Relaxed surfaces of Hf2BiGaPbTi3O16 (P-1)

Miller indices refer to the conventional cell with roughly a = 9.7 Å, b = 11.0 Å, c = 5.1 Å, alpha = 90.0°, beta = 93.7°, gamma = 90.0°. A slab's termination, or an adsorbate's site, needn't be the most stable one. Unless it was free, the lattice is the bulk crystal's, which may come from another functional.

A (100) slab (4 Bi, 4 Ga, 8 Hf, 64 O, 4 Pb and 12 Ti atoms), relaxed in r2SCAN+rVV10 with the first 68 atoms held:
96
Lattice="5.0747 0 0 0.0057 10.9711 0 0 0 36.4239" pbc="T T F"
O 0.024 0.513 12.158
O 2.516 10.401 12.206
O 2.552 2.068 12.317
O 2.709 4.898 12.267
O 5.053 6.219 12.275
O 0.035 3.274 12.445
O 2.132 7.847 12.362
O 4.666 8.763 12.38
Ti 0.907 1.59 13.301
Ti 3.372 3.473 13.335
Ti 0.71 7.488 13.57
Ti 3.174 9.37 13.605
O 4.491 2.197 14.526
O 1.949 3.113 14.544
O 4.047 7.687 14.461
O 4.103 4.742 14.631
O 1.373 6.063 14.638
O 1.529 8.892 14.589
O 1.566 0.56 14.7
O 4.057 10.448 14.748
Bi 3.148 6.305 15.673
Hf 0.543 3.93 15.788
Ga 0.647 10.148 15.818
Hf 3.161 1.24 15.883
O 2.058 4.896 16.859
O 4.748 5.726 16.87
O 2.291 10.443 16.917
O 4.746 0.484 16.994
O 4.282 2.96 16.978
O 4.839 8.892 17.018
O 1.714 2.226 17.101
O 2.538 7.64 17.132
Pb 0.66 7.215 18.011
Ti 3.256 9.4 18.048
Ti 0.326 1.555 18.376
Pb 2.922 3.74 18.412
O 1.044 3.315 19.292
O 1.868 8.729 19.323
O 3.818 2.063 19.406
O 4.375 7.996 19.446
O 3.91 10.471 19.43
O 1.291 0.512 19.507
O 3.909 5.229 19.554
O 1.524 6.059 19.565
Hf 0.421 9.715 20.541
Ga 2.935 0.808 20.606
Hf 3.039 7.025 20.636
Bi 0.434 4.651 20.751
O 4.6 0.507 21.676
O 2.016 10.395 21.724
O 2.053 2.063 21.835
O 2.209 4.893 21.785
O 4.554 6.214 21.793
O 1.633 7.842 21.88
O 4.166 8.758 21.898
O 4.61 3.269 21.963
Ti 0.408 1.585 22.819
Ti 2.872 3.468 22.853
Ti 0.211 7.482 23.088
Ti 2.675 9.365 23.123
O 3.991 2.192 24.043
O 3.547 7.681 23.979
O 1.45 3.108 24.062
O 3.604 4.736 24.149
O 1.03 8.887 24.107
O 1.067 0.555 24.218
O 0.873 6.057 24.156
O 3.558 10.443 24.266
O 2.749 10.126 7.222
O 3.667 9.087 7.26
Pb 0.788 6.998 8.437
Ti 3.318 9.81 9.011
O 4.57 5.55 9.792
O 4.662 8.343 9.822
O 2.164 8.619 9.821
O 2.119 0.208 9.871
O 4.573 10.892 9.867
O 2.114 6.099 9.981
Hf 0.872 9.81 10.945
Hf 3.553 7.091 11.065
Ga 3.386 0.738 11.209
Bi 0.92 4.758 11.155
Ga 0.196 10.218 25.215
Bi 2.662 6.197 25.269
Hf 0.029 3.864 25.359
Hf 2.71 1.145 25.479
O 1.468 4.856 26.443
O 4.083 0.064 26.557
O 1.419 2.336 26.603
O 3.994 2.612 26.602
O 4.086 5.405 26.632
O 1.463 10.748 26.553
Ti 0.264 1.145 27.413
Pb 2.794 3.957 27.987
O 0.833 0.829 29.202
O 4.99 1.868 29.164

A (22-1) slab (8 Bi, 8 Ga, 16 Hf, 128 O, 8 Pb and 24 Ti atoms), relaxed in r2SCAN+rVV10:
192
Lattice="13.5541 0 0 -6.3279 13.0783 0 0 0 26.7247" pbc="T T F"
O 7.312 6.88 7.546
O 2.595 0.22 7.728
O 3.889 13.017 7.69
O 3.967 6.577 7.83
O 5.59 2.155 7.864
O 12.127 2.187 7.864
O 1.209 0.374 7.992
O 0.891 6.879 8.133
O -2.035 7.193 8.103
O 1.062 12.823 8.127
O 2.458 3.147 8.221
O -4.243 8.973 8.276
O 2.475 9.076 8.288
O 0.422 4.558 8.404
Pb 5.862 5.565 8.353
O 9.246 2.348 8.486
Bi 0.468 2.464 8.528
O 6.221 9.425 8.568
O -0.49 9.51 8.635
Bi 9.367 4.824 8.737
Ga -2.398 8.986 8.711
Ti 10.765 1.262 8.818
Hf 7.312 1.721 8.843
O 7.249 4.021 8.815
Hf 2.351 5.492 8.803
Ti -0.912 6.042 8.832
Ti 7.778 8.222 8.785
O -2.457 11.181 8.826
Ti 2.833 11.954 8.779
Hf 4.334 8.574 9.004
Pb 3.977 1.911 9.075
O 4.226 10.739 9.086
Ti 1.064 8.47 9.174
Hf -0.376 11.597 9.18
Ti -3.994 12.12 9.317
O 4.234 4.566 9.382
Ga 6.072 11.187 9.437
O 12.234 0.012 9.694
O -2.049 4.835 9.661
O 8.741 6.685 9.693
O 8.009 11.222 9.679
O 5.815 7.17 9.767
O 1.427 11.07 9.845
O 9.471 0.153 10.029
O 5.646 0.414 9.968
O 2.573 7.108 10.005
O -0.308 7.108 10.238
O 2.725 0.602 10.277
O 0.341 2.19 10.534
O -2.589 8.877 10.602
O 11.164 2.091 10.696
O 2.13 4.411 10.829
O 7.713 8.76 10.837
O 7.595 1.908 10.851
O 9.332 4.326 10.887
O 4.717 2.478 11.023
O 4.33 8.805 11.03
O 1.368 8.964 11.171
O -0.774 10.939 11.163
O 5.999 10.926 11.343
Ti 12.624 0.742 11.432
O -3.656 11.401 11.428
Bi 4.152 4.404 11.497
O 6.141 5.055 11.454
Pb 9.523 7.499 11.454
Hf 11.165 3.82 11.713
O -0.484 4.678 11.726
Hf 5.99 7.299 11.785
Ti 2.641 7.756 11.816
Ga 1.206 10.817 11.754
Ti 5.875 0.936 11.87
Hf 8.001 10.583 11.85
O 3.099 11.337 11.933
O -5.753 12.849 11.933
Hf 9.231 0.503 12.027
Ti 0.889 3.39 12.014
Pb 7.665 3.72 12.003
O 4.09 6.444 11.995
Ti -2.232 10.194 11.958
O -2.59 6.094 12.133
O 0.974 12.818 12.104
Ga 2.449 0.282 12.206
Bi -0.617 6.754 12.207
Ti 4.53 10.323 12.326
O 7.866 6.669 12.47
O 4.4 0.15 12.616
O 11.236 0.187 12.583
O 2.257 2.138 12.628
O -0.605 2.294 12.777
O 1.4 6.728 12.765
O -1.129 8.673 12.798
O -4.015 9.189 12.831
O 9.402 2.389 12.875
O 6.011 8.932 13.032
O 6.334 2.389 13.086
O 3.259 8.96 13.21
O 3.968 4.118 13.515
O 0.892 10.689 13.639
O 1.215 4.146 13.693
O -2.176 10.689 13.85
O 11.241 3.889 13.894
O 8.355 4.405 13.927
O 7.831 10.784 13.947
O 5.826 6.35 13.959
O 4.97 10.94 14.096
O -4.01 12.891 14.142
O 2.826 12.929 14.108
O -0.64 6.41 14.254
Ti 2.696 2.755 14.399
Bi 7.843 6.324 14.518
Ga 4.777 12.796 14.518
O 6.252 0.26 14.62
O 9.816 6.985 14.592
O 3.136 6.634 14.73
Pb -0.439 9.359 14.722
Ti 6.337 9.689 14.711
Hf -2.005 12.575 14.698
O 12.979 0.229 14.792
O 4.127 1.741 14.791
Ti 9.459 2.884 14.767
Hf -0.775 2.495 14.874
Ti 4.585 5.322 14.908
Hf 1.236 5.779 14.94
Ti 1.351 12.143 14.855
Ga 6.021 2.261 14.971
O 7.71 8.4 14.999
Hf -3.939 9.258 15.012
Bi 3.074 8.674 15.228
O 10.882 1.678 15.297
Pb -2.297 5.579 15.271
O 1.086 8.024 15.271
Ti -5.398 12.336 15.293
O 1.228 2.152 15.381
O 8 2.14 15.561
O 5.858 4.114 15.554
O 2.896 4.273 15.695
O 2.509 10.6 15.702
O -2.106 8.753 15.838
O -0.487 4.318 15.888
O 5.096 8.667 15.896
O -0.369 11.17 15.873
O -3.938 10.987 16.028
O 9.816 4.201 16.123
O 6.885 10.888 16.191
O 4.501 12.476 16.448
O 7.534 5.97 16.486
O 4.653 5.97 16.72
O -2.244 12.926 16.696
O 1.58 12.664 16.757
O 5.799 2.008 16.88
O -0.783 1.856 17.046
O 1.411 5.908 16.958
O -1.515 6.394 17.032
O -5.008 13.067 17.03
O 9.276 8.243 17.063
Ga 1.154 1.891 17.288
O 2.993 8.512 17.343
Ti 11.22 0.958 17.408
Hf 7.603 1.481 17.545
O 3 2.339 17.639
Ti 6.162 4.608 17.551
Pb 3.249 11.167 17.649
Hf 2.892 4.504 17.721
Ti 4.394 1.124 17.946
O 9.683 1.898 17.898
Ti -0.552 4.856 17.939
Ti 8.139 7.036 17.893
Hf 4.876 7.587 17.922
O -0.023 9.058 17.91
Hf -0.085 11.357 17.882
Ti -3.539 11.816 17.907
Ga 9.625 4.092 18.013
Bi -2.14 8.254 17.987
O 7.716 3.568 18.09
O 1.006 3.654 18.157
Bi 6.758 10.614 18.197
O -2.02 10.731 18.238
O 6.805 8.521 18.321
O 4.752 4.002 18.437
O 11.469 4.105 18.449
Pb 1.364 7.513 18.372
O 4.768 9.932 18.504
O 6.165 0.255 18.598
O 9.262 5.885 18.622
O 6.335 6.199 18.592
O 6.017 12.704 18.732
O 3.259 6.501 18.895
O -4.901 10.891 18.861
O 1.636 10.924 18.861
O 3.337 0.062 19.035
O 4.631 12.858 18.997
O -0.086 6.198 19.179

A (010) slab (2 Bi, 2 Ga, 4 Hf, 32 O, 2 Pb and 6 Ti atoms), relaxed in r2SCAN+rVV10 with the first 24 atoms held:
48
Lattice="5.0747 0 0 -0.4995 9.5179 0 0 0 26.4662" pbc="T T F"
O 4.984 1.077 11.03
O 2.207 3.653 11
O 4.312 5.958 11.161
O 2.547 8.387 11.16
Ti 0.902 9.372 11.638
Ti 0.82 4.928 11.67
Hf 3.655 2.436 11.986
Ga 3.429 7.158 12.416
O 2.06 1.252 12.667
O 0.165 3.547 12.742
O 1.785 6.06 12.713
O 0.019 8.229 12.716
O 4.399 5.983 13.724
O 4.545 1.301 13.75
O 2.779 3.47 13.754
O 2.504 8.278 13.799
Ga 1.135 2.372 14.05
Hf 0.909 7.095 14.48
Ti 3.662 0.159 14.828
Ti 3.744 4.602 14.796
O 2.017 1.143 15.306
O 0.252 3.572 15.305
O -0.421 8.453 15.436
O 2.357 5.877 15.466
O 1.016 3.672 7.869
O 2.357 3.405 8.047
O 4.882 0.995 8.433
O 2.776 8.123 8.427
Bi 0.858 7.361 8.472
Hf 0.94 2.22 9.423
Pb 3.313 4.919 9.543
Ti 3.427 9.404 9.635
O 1.383 5.816 9.815
O 0.059 8.462 9.993
O 2.516 1.109 10.057
O 4.699 3.487 10.316
O -0.135 6.043 16.151
O 2.048 8.421 16.409
O 4.504 1.068 16.473
O 3.181 3.714 16.651
Ti 1.136 0.126 16.832
Pb 1.251 4.611 16.923
Hf 3.624 7.31 17.044
O 1.788 1.407 18.039
Bi 3.706 2.169 17.994
O -0.319 8.535 18.033
O 2.207 6.125 18.419
O 3.548 5.858 18.597

A (22-1) slab (8 Bi, 8 Ga, 16 Hf, 128 O, 8 Pb and 24 Ti atoms), relaxed in r2SCAN+rVV10:
192
Lattice="13.5541 0 0 -6.3279 13.0783 0 0 0 28.2819" pbc="T T F"
O 3.251 6.107 8.03
O 4.44 6.828 8.3
O 7.42 6.894 8.39
O 3.851 13.002 8.45
O 12.161 2.09 8.637
O 5.634 2.196 8.703
O 1.374 0.408 8.827
O 0.752 6.801 8.946
O -2.12 6.949 8.866
O 1.012 12.829 8.876
O 2.429 9.042 9.015
O 2.429 3.073 9.063
O -4.169 8.987 9.051
O 0.352 4.401 9.182
Pb 5.996 5.532 9.236
Bi 0.5 2.254 9.3
O 9.272 2.346 9.272
O 6.237 9.445 9.342
O -0.634 9.501 9.39
O -2.497 11.744 9.426
Ga -2.381 8.708 9.478
Ti 2.764 11.936 9.529
Ti 10.755 1.214 9.584
Bi 9.424 4.815 9.559
Hf 2.213 5.325 9.574
Ti -0.917 5.895 9.641
Ti 7.825 8.252 9.577
Hf 7.358 1.696 9.681
O 7.317 3.982 9.701
Hf 4.331 8.635 9.769
O 4.2 10.744 9.835
Pb 4.05 1.97 9.943
Ti 1.027 8.418 9.894
Hf -0.478 11.65 9.912
Ti -4.133 12.302 10.014
O 4.192 4.652 10.133
Ga 6.066 11.182 10.214
O -2.05 4.702 10.512
O 8.788 6.7 10.5
O 5.798 7.208 10.544
O 8.001 11.215 10.476
O 5.872 13.07 10.48
O 1.367 11.061 10.565
O 2.619 7.093 10.667
O 9.377 0.147 10.769
O 5.711 0.461 10.804
O -0.377 7.067 11.009
O 2.73 0.698 11.054
O 0.286 2.167 11.314
O -2.614 8.869 11.355
O 11.076 2.01 11.527
O 2.13 4.372 11.649
O 7.703 8.753 11.62
O 7.644 1.922 11.696
O 9.336 4.336 11.719
O 4.309 8.829 11.79
O 4.774 2.555 11.854
O 1.336 8.946 11.868
O -0.823 10.962 11.881
O 5.985 10.926 12.122
Ti 12.609 0.718 12.227
O 6.14 5.088 12.207
O -3.652 11.431 12.226
Bi 4.141 4.464 12.3
Pb 9.536 7.48 12.281
Hf 11.162 3.766 12.518
O -0.479 4.653 12.529
Ti 2.63 7.764 12.505
Ga 1.183 10.821 12.465
Hf 5.996 7.332 12.555
Hf 8.007 10.589 12.598
Ti 5.914 0.947 12.717
Ti -2.254 10.201 12.707
O 3.081 11.334 12.669
O -5.745 12.856 12.693
Hf 9.255 0.53 12.789
Ti 0.877 3.351 12.808
Pb 7.658 3.748 12.819
O 4.09 6.484 12.769
O -2.58 6.067 12.945
O 0.99 12.815 12.902
Ga 2.477 0.27 12.975
Bi -0.608 6.734 12.983
Ti 4.507 10.336 13.108
O 7.846 6.664 13.252
O 4.415 0.165 13.41
O 11.232 0.154 13.377
O 2.267 2.127 13.412
O 1.416 6.733 13.501
O -1.133 8.662 13.542
O -0.629 2.272 13.566
O -4.028 9.196 13.584
O 9.421 2.394 13.692
O 5.996 8.945 13.812
O 6.368 2.408 13.931
O 3.229 8.944 13.959
O 3.997 4.135 14.323
O 0.858 10.671 14.351
O 1.23 4.133 14.47
O -2.195 10.685 14.59
O 11.255 3.882 14.698
O 8.359 4.416 14.74
O 7.855 10.806 14.716
O 5.81 6.346 14.781
O 4.96 10.951 14.87
O -4.006 12.925 14.905
O 2.811 12.914 14.872
O -0.62 6.414 15.03
Ti 2.719 2.742 15.174
Bi 7.835 6.344 15.298
O 9.807 7.011 15.337
Ga 4.749 12.808 15.307
O 6.237 0.263 15.38
O 3.136 6.594 15.513
Pb -0.432 9.33 15.463
Ti 6.349 9.728 15.474
Hf -2.028 12.549 15.493
O 12.971 0.223 15.589
O 4.146 1.745 15.613
Ti 9.48 2.878 15.574
Ti 1.312 12.131 15.565
Hf -0.781 2.489 15.683
Hf 1.23 5.746 15.727
Ga 6.044 2.258 15.817
Ti 4.596 5.314 15.777
O 7.706 8.426 15.753
Hf -3.936 9.313 15.764
Pb -2.31 5.598 16.001
Bi 3.085 8.614 15.981
O 10.878 1.647 16.055
O 1.087 7.99 16.075
Ti -5.383 12.361 16.055
O 1.241 2.152 16.16
O 8.049 2.116 16.401
O 5.89 4.132 16.414
O 2.452 10.523 16.428
O 2.917 4.249 16.492
O -2.11 8.742 16.562
O 5.097 8.706 16.633
O -0.417 11.157 16.586
O -0.476 4.325 16.662
O -3.85 11.069 16.755
O 9.84 4.21 16.926
O 6.941 10.912 16.968
O 4.496 12.38 17.228
O 7.603 6.012 17.273
O 1.515 12.617 17.477
O -2.151 12.932 17.513
O 4.608 5.985 17.615
O 5.859 2.017 17.717
O 1.428 5.87 17.738
O 1.354 0.009 17.802
O -0.775 1.864 17.806
O -1.562 6.379 17.782
O 9.277 8.376 17.77
Ga 1.16 1.896 18.068
O 3.034 8.426 18.148
Ti 11.359 0.777 18.268
Pb 3.176 11.108 18.339
Hf 7.704 1.428 18.37
O 3.026 2.334 18.447
Ti 6.2 4.66 18.388
Hf 2.895 4.443 18.513
Ti 8.144 7.183 18.641
O -0.091 9.097 18.58
Hf -0.132 11.383 18.601
Ti -0.599 4.827 18.705
Hf 5.013 7.753 18.708
Bi -2.198 8.263 18.723
Ti -3.529 11.864 18.698
Ti 4.462 1.142 18.753
Ga 9.607 4.37 18.803
O 9.723 1.334 18.856
O 0.989 3.633 18.94
O 7.86 3.578 18.892
Pb 1.231 7.547 19.046
O -2.045 10.732 19.01
Bi 6.726 10.824 18.982
O 6.875 8.678 19.1
O 11.395 4.091 19.231
O 4.797 10.005 19.219
O 4.797 4.036 19.267
O 6.474 6.277 19.336
O 6.214 0.25 19.406
O 9.346 6.129 19.416
O 5.852 12.67 19.455
O 1.592 10.882 19.578
O -4.935 10.988 19.645
O 3.375 0.076 19.832
O -0.194 6.185 19.892
O 2.786 6.251 19.982
O 3.975 6.971 20.252

A (22-1) slab (12 Bi, 12 Ga, 24 Hf, 192 O, 12 Pb and 36 Ti atoms), relaxed in r2SCAN+rVV10 with the first 96 atoms held:
288
Lattice="13.5541 0 0 -6.3279 13.0783 0 0 0 34.2607" pbc="T T F"
O 0.926 10.684 14.257
O 3.942 4.094 14.428
O -2.192 10.638 14.482
O 1.105 4.042 14.64
O 7.918 10.783 14.65
O 11.289 3.966 14.803
O 4.987 11.007 14.757
O 8.356 4.46 14.909
O 5.776 6.305 14.852
O -3.982 12.91 14.921
O 2.811 12.92 14.853
O -0.598 6.394 14.988
Pb -0.411 9.321 15.236
Ti 2.718 2.681 15.342
O 9.747 7.012 15.324
Ga 4.753 12.874 15.326
O 6.221 0.221 15.384
Bi 7.766 6.379 15.412
Ti 6.285 9.747 15.396
O 13.017 0.268 15.505
O 3.124 6.558 15.526
Hf -3.947 9.27 15.504
Ti 1.329 12.115 15.528
Hf -2.016 12.49 15.525
Hf -0.699 2.528 15.746
Ti 9.51 2.903 15.743
O 7.715 8.46 15.745
O 4.15 1.671 15.767
Hf 1.232 5.748 15.767
O 10.946 1.719 15.888
Ga 6.086 2.144 15.945
Ti 4.554 5.271 15.875
O 1.093 8.006 15.947
Bi 3.073 8.639 15.86
Ti -5.433 12.337 15.929
Pb -2.304 5.697 16.036
O 1.267 2.108 16.35
O -2.117 8.624 16.284
O 8.028 2.098 16.419
O 5.063 8.713 16.42
O 2.483 10.558 16.362
O 5.852 4.011 16.514
O -0.45 11.052 16.468
O 2.921 4.235 16.621
O -3.82 10.976 16.631
O -0.523 4.38 16.789
O 6.897 10.924 16.844
O 9.914 4.334 17.014
O 4.539 12.624 17.247
O 7.555 6.034 17.417
O 1.421 12.577 17.472
O 4.718 5.982 17.63
O -2.023 12.723 17.64
O -4.954 12.947 17.746
O -0.802 1.781 17.842
O 1.348 5.906 17.793
O 9.389 8.245 17.841
O 5.959 1.772 17.911
O -1.585 6.4 17.898
O 3.015 8.334 17.977
Pb 3.202 11.261 18.225
Ga 1.14 1.735 18.316
Ti 6.331 4.621 18.332
O -0.195 8.952 18.314
O 9.834 2.16 18.373
Bi -2.175 8.319 18.401
Ti -3.656 11.686 18.386
Ti 11.27 0.977 18.518
Hf 7.925 1.351 18.514
O 3.076 2.208 18.494
O 6.737 8.498 18.516
Hf -0.334 11.21 18.494
Hf 2.914 4.468 18.736
Ti -0.431 4.842 18.733
O -2.226 10.4 18.735
O 7.763 3.611 18.756
Hf 4.845 7.687 18.756
Bi 6.686 10.578 18.849
Ti 4.508 1.198 18.919
O 1.005 3.659 18.877
Ga 9.699 4.084 18.934
Ti 8.167 7.211 18.864
O 4.706 9.946 18.936
Pb 1.309 7.637 19.025
O 4.88 4.048 19.339
O 1.496 10.563 19.273
O -1.913 4.038 19.408
O -4.878 10.653 19.409
O 6.096 12.498 19.352
O 9.465 5.951 19.504
O 3.163 12.991 19.458
O 6.534 6.175 19.61
O -0.207 12.916 19.62
O 3.09 6.32 19.778
O -3.044 12.863 19.833
O -0.027 6.274 20.003
O 3.249 6.03 8.028
O 4.427 6.769 8.297
O 7.374 6.88 8.355
O 3.868 13.054 8.449
O 12.162 2.129 8.675
O 5.636 2.208 8.741
O -2.122 6.916 8.825
O 1.367 0.417 8.862
O 0.753 6.774 8.926
O 1.015 12.866 8.856
O -4.18 8.951 8.986
O 2.427 8.998 8.987
O 2.43 3.068 9.106
O 0.356 4.382 9.211
Pb 5.987 5.498 9.246
Bi 0.502 2.249 9.349
O 9.279 2.375 9.307
O 6.227 9.444 9.294
O -0.644 9.496 9.343
Ga -2.387 8.68 9.409
O -2.498 11.778 9.416
Ti 7.809 8.235 9.523
Ti 2.757 11.988 9.501
Ti 10.766 1.241 9.61
Bi 9.439 4.755 9.588
Hf 2.221 5.293 9.594
Ti -0.925 5.868 9.621
Hf 7.362 1.722 9.741
O 7.317 3.968 9.717
Hf 4.336 8.632 9.718
Ti 1.001 8.405 9.848
O 4.187 10.76 9.766
Hf -0.476 11.689 9.875
Pb 4.066 2.005 9.996
Ti -4.121 12.314 10.046
Ga 6.048 11.203 10.148
O 4.193 4.624 10.199
O 7.986 11.215 10.426
O 12.191 0.017 10.481
O -2.046 4.709 10.55
O 8.735 6.663 10.456
O 5.789 7.191 10.527
O 1.367 11.06 10.5
O 2.622 7.052 10.652
O 9.329 0.189 10.759
O 5.739 0.472 10.824
O -0.379 7.051 10.973
O 2.733 0.724 11.085
O -2.651 8.837 11.278
O 0.284 2.168 11.368
O 11.031 2.016 11.576
O 7.702 8.726 11.561
O 2.133 4.334 11.737
O 4.293 8.832 11.723
O 7.645 1.975 11.758
O 9.325 4.365 11.783
O 1.338 8.946 11.817
O -0.817 10.966 11.826
O 4.764 2.537 11.929
O 5.981 10.938 12.048
Pb 9.513 7.392 12.223
O -3.663 11.427 12.15
Ti 12.608 0.721 12.251
O 6.145 5.062 12.27
Bi 4.142 4.446 12.397
Ti 2.627 7.745 12.434
Ga 1.221 10.846 12.386
Hf 6.018 7.307 12.529
Hf 7.986 10.571 12.513
Hf 11.138 3.761 12.623
O -0.477 4.616 12.56
Ti -2.263 10.183 12.579
O 3.1 11.374 12.596
O -5.736 12.851 12.691
Hf 9.268 0.603 12.792
Ti 5.924 0.965 12.775
O 4.106 6.489 12.786
Ti 0.879 3.311 12.888
Bi -0.584 6.676 12.937
O 1.01 12.838 12.893
Ga 2.494 0.281 12.993
Pb 7.683 3.766 12.974
O -2.573 6.062 12.965
Ti 4.499 10.35 13.02
O 7.836 6.671 13.313
O 4.415 0.154 13.442
O 11.228 0.17 13.372
O -1.137 8.621 13.394
O 2.25 2.113 13.531
O 1.436 6.694 13.452
O -4.03 9.163 13.456
O -0.664 2.278 13.599
O 6.03 8.963 13.719
O 9.431 2.465 13.763
O 3.227 8.964 13.863
O 6.352 2.393 14.016
O 0.874 1.487 20.245
O -2.329 7.994 20.398
O 11.35 1.414 20.497
O 8.423 7.995 20.542
O 7.89 1.602 20.661
O 4.976 1.767 20.729
O 2.811 3.725 20.819
O 4.928 7.795 20.804
O -0.537 10.263 20.808
O 9.552 3.71 20.888
O 2.035 8.336 20.867
O 6.617 10.287 20.947
Ti 9.953 6.607 21.241
Pb 13.097 0.113 21.287
Ga 4.732 3.598 21.268
Bi 1.482 10.282 21.324
O 3.471 10.895 21.295
Ti 6.347 0.569 21.372
O -0.111 4.119 21.368
Ti 1.302 2.914 21.486
Hf 11.512 3.277 21.469
O -3.208 10.469 21.474
Hf 9.642 0.118 21.638
O 6.634 4.106 21.57
O -2.202 5.584 21.665
Hf 6.466 6.387 21.748
Ti 3.161 6.775 21.682
Hf 8.434 9.65 21.732
O 1.375 12.342 21.701
Ti -1.729 9.212 21.826
Ga -0.323 6.112 21.875
Bi -3.244 12.511 21.864
Ti 8.172 3.158 22.01
Pb 4.94 9.565 22.038
O -5.247 11.896 21.991
O 4.561 5.53 22.11
O 8.471 6.02 22.213
O 2.462 1.342 22.332
O 1.715 5.992 22.435
O -0.44 8.012 22.443
O -0.419 1.904 22.503
O -3.395 8.126 22.538
O -1.235 12.623 22.524
O 5.127 12.592 22.478
O 9.749 1.863 22.684
O 6.75 8.232 22.7
O 6.942 1.712 22.893
O 3.549 8.121 22.983
O 4.494 3.156 23.176
O 1.277 9.907 23.288
O 1.487 3.408 23.436
O 11.452 3.69 23.502
O -1.723 9.906 23.609
O 8.663 9.766 23.734
O 2.944 12.248 23.711
O 8.59 3.862 23.779
O 6.466 5.743 23.835
O -0.469 5.898 23.761
O 5.717 10.295 23.805
Ga 8.405 5.754 24.113
O -3.295 12.334 24.062
Ti 5.019 4.644 24.215
Pb 3.16 1.874 24.265
Hf 1.374 5.269 24.386
Ti -0.102 8.553 24.413
Hf -0.136 2.157 24.519
O 10.266 6.197 24.495
Hf -3.438 8.326 24.543
O 7.135 12.99 24.543
Ti 1.824 11.09 24.64
Ti 10.014 2.638 24.651
Ti 6.643 8.723 24.738
Hf -1.323 11.664 24.667
Bi 5.014 12.203 24.673
Ti -1.859 4.969 24.76
O 3.396 5.18 24.845
Bi 6.724 1.63 24.912
O 1.542 7.461 24.918
Ga 3.285 8.278 24.851
O 11.501 1.504 24.953
O 8.225 7.513 24.966
Pb -5.089 11.46 25.014
O 0.542 12.576 25.05
O 4.796 0.812 25.154
O -1.529 7.959 25.274
O 5.078 8.007 25.275
O 0.146 10.184 25.335
O 5.859 3.463 25.398
O -0.117 4.092 25.405
O 3.02 10.041 25.435
O 1.59 1.671 25.52
O 8.618 1.75 25.586
O 10.585 3.904 25.812
O 7.079 10.078 25.906
O -3.529 10.188 25.963
O -2.351 10.927 26.232
